Relaxed structures from a DFT study of the etch step (*N)2(*NH)SiF + HF(g) + iPrOH(g) → (*N)2SiF2···*NH2 + CH3(CH(CH3)(OH))(g) (HF adding across the Si-N back bond (to *NH), with iPrOH as the proton's relay) on β-Si3N4(0001) with 6.0 NH2 and 6.0 NH per nm²

They can include metastable forms and reference structures, such as a clean host or a free molecule. Learned potentials proposed many of the starting structures, and made any amorphous part.

A slab (F2H44N68Si45), relaxed in r2SCAN+rVV10 with the first 60 atoms held:
159
Lattice="13.1581 0 0 -6.5791 11.3953 0 0 0 27.5" pbc="T T F"
H 10.907 0.976 6
H 6.859 1.361 6
H 1.971 1.461 6
H 4.328 4.775 6
H 0.28 5.159 6
H 8.55 5.26 6
H -2.251 8.573 6
H 6.859 8.958 6
H 1.971 9.058 6
H 4.546 1.866 6.36
H -0.657 2.727 6.36
H 9.269 3.005 6.359
H -2.033 5.664 6.36
H 5.922 6.525 6.36
H 2.689 6.803 6.359
H 4.546 9.463 6.36
H -0.657 10.323 6.36
H -3.89 10.602 6.359
N 8.772 0 7.197
Si 10.487 0.212 7.197
Si 7.731 1.379 7.197
Si 1.52 2.207 7.197
N -0.203 2.392 7.197
N 4.609 2.426 7.197
N 8.752 2.779 7.197
N 2.193 3.798 7.197
Si 3.908 4.011 7.197
Si 1.152 5.177 7.197
Si 8.099 6.006 7.197
N -1.97 6.225 7.197
N 6.376 6.191 7.197
N 2.173 6.577 7.197
N -4.386 7.597 7.197
Si -2.672 7.809 7.197
Si 7.731 8.975 7.197
Si 1.52 9.804 7.197
N -0.203 9.989 7.197
N 4.609 10.023 7.197
N -4.406 10.375 7.197
N 4.386 0 8.649
N 10.985 1.02 8.649
N 1.97 1.372 8.649
N 6.783 1.406 8.649
Si 5.059 1.591 8.649
Si -1.152 2.42 8.649
Si 9.251 3.586 8.649
N -2.193 3.799 8.649
N 4.406 4.818 8.649
N 0.203 5.205 8.649
N 8.549 5.171 8.649
Si -1.52 5.389 8.649
Si 5.427 6.218 8.649
Si 2.672 7.384 8.649
N 4.386 7.597 8.649
N -2.173 8.617 8.649
N 1.97 8.969 8.649
N 6.782 9.003 8.649
Si 5.059 9.188 8.649
Si -1.152 10.017 8.649
Si -3.908 11.183 8.649
Si 10.494 0.19 10.094
Si 7.744 1.373 10.093
Si 1.515 2.191 10.145
N -0.217 2.4 10.084
N 4.628 2.421 10.093
N 8.764 2.782 10.094
N 2.195 3.787 10.122
Si 3.91 4.001 10.098
Si 1.165 5.172 10.096
Si 8.085 6.015 10.097
N -1.95 6.22 10.095
N 6.361 6.192 10.092
N 2.172 6.587 10.093
N -4.383 7.6 10.126
Si -2.664 7.804 10.104
Si 7.742 8.995 10.103
Si 1.499 9.797 10.102
N -0.224 9.99 10.099
N 4.624 10.008 10.098
N -4.402 10.401 10.107
N 2.201 11.383 10.119
N 6.814 1.376 11.542
Si -1.202 2.421 11.483
Si 9.238 3.609 11.541
N 4.382 4.831 11.536
N 8.533 5.179 11.55
Si 5.41 6.209 11.548
N 10.99 0.998 11.558
N 1.904 1.385 11.626
Si 5.099 1.601 11.55
N -2.201 3.812 11.629
N 0.226 5.166 11.556
Si -1.49 5.396 11.551
Si 2.658 7.389 11.558
N -2.176 8.608 11.558
N 1.944 8.964 11.556
N 6.79 8.983 11.551
Si 5.079 9.173 11.555
Si -1.181 10.022 11.56
Si -3.933 11.224 11.587
N 4.379 0.024 11.657
N 4.377 7.597 11.653
N -0.207 2.425 12.934
N 4.752 2.554 12.923
N 8.751 2.718 12.916
N 6.413 6.196 12.933
N -2.002 6.262 12.93
N 2.161 6.511 12.942
N -0.171 10.005 12.942
N 4.573 10.039 12.946
N -4.455 10.306 12.931
Si 10.457 0.196 13.01
Si 7.723 1.356 13.013
Si 3.925 4.039 13.008
Si 1.18 5.117 13.013
Si 8.105 6.001 13.012
Si -2.683 7.835 13.025
Si 7.715 8.935 13.019
Si 1.521 9.793 13.016
N 2.226 3.754 13.175
N 8.775 7.577 13.182
N 2.183 11.384 13.151
Si 1.632 2.128 13.277
H -0.389 3.301 13.455
H -0.706 1.765 13.574
H -2.359 5.624 13.637
H 2.919 6.472 13.625
H 6.074 6.866 13.624
H 4.131 9.4 13.608
H 4.458 1.926 13.662
H -3.866 10.469 13.738
H -0.534 10.638 13.65
H 9.202 3.057 13.754
F 2.832 1.196 13.944
N 11.105 0.962 14.425
N 0.14 4.979 14.383
N 4.3 4.955 14.428
N 8.617 5.147 14.446
N -2.239 8.693 14.449
N 6.713 8.823 14.427
N 2.102 8.979 14.422
N 6.795 1.312 14.466
H 5.267 5.163 14.623
H -0.491 5.732 14.609
H 1.796 8.031 14.587
H -1.263 8.866 14.633
H 6.044 9.564 14.569
H 6.186 2.079 14.699
H 8.029 4.369 14.718
H 10.594 1.661 14.941
F 1.001 2.063 14.854
H 11.682 0.415 15.047
H 0.531 4.523 15.195
H 8.717 5.772 15.236
H 7.268 0.939 15.275
H 3.807 4.647 15.255
H -2.748 8.46 15.288
H 7.224 8.63 15.278
H 2.1 9.528 15.27
